Monoclinic MgGaTe2I from first principles

This crystal was built from MgAlSe2I (P2/m; itself a randomly generated crystal) by replacing Al by In, then replacing Se by Te, then replacing In by Ga.

How was it computed?
The geometry is from PBEsol (VASP, 450 eV cutoff) under symmetry constraints. Values from the machine-learned potential PET-OMAD-S follow a separate relaxation.

Computing times, on virtual CPUs of a shared server
Method | k-points | One run
PBEsol (VASP) | 9×10×5 | 2.8 min on 1 CPU
PET-OMAD-S | n/a | under 1 s on 1 CPU
One run is the wall time to compute the 5-atom cell from scratch, at fixed geometry with those k-points, plus any analysis of its bands, orbitals and charges, which differs between methods.

A machine-learned potential finds that this structure, once disturbed, distorts and gains at least 168 meV per atom. The density of states is a broadened average over interpolated bands, and can be 20% or more from the value at the Fermi level itself. The orbitals' densities at the program's own Fermi level add up to more than the PBEsol density of states. Two such values in three are over 10% too low, and some by half. The formation energy's elemental references include the I2 molecule.

Where are the atoms?
data_MgGaTe2I
_symmetry_space_group_name_H-M 'P2/m'
_symmetry_Int_Tables_number 10
_cell_length_a 4.514
_cell_length_b 3.977
_cell_length_c 8.827
_cell_angle_alpha 90
_cell_angle_beta 98.65
_cell_angle_gamma 90
loop_
_atom_site_label
_atom_site_fract_x
_atom_site_fract_y
_atom_site_fract_z
Mg1 0.5 0.5 0.5
Ga1 0.5 0 0
Te1 0.3358 0.5 0.1798
I1 0 0 0.5

What is known of its stability?
At 0 K, PET-OMAD-S finds it unstable against strain.

What does the calculation predict?
Method | Formation energy (eV/atom) | Volume per atom (Å³) | Density of states at E_F (states/eV per atom)
PBEsol | −0.374 | 31.33 | 0.16
PET-OMAD-S | −0.384 | 30.75 | n/a

It has no band gap in PBEsol, and the states at the Fermi level are mainly Te p.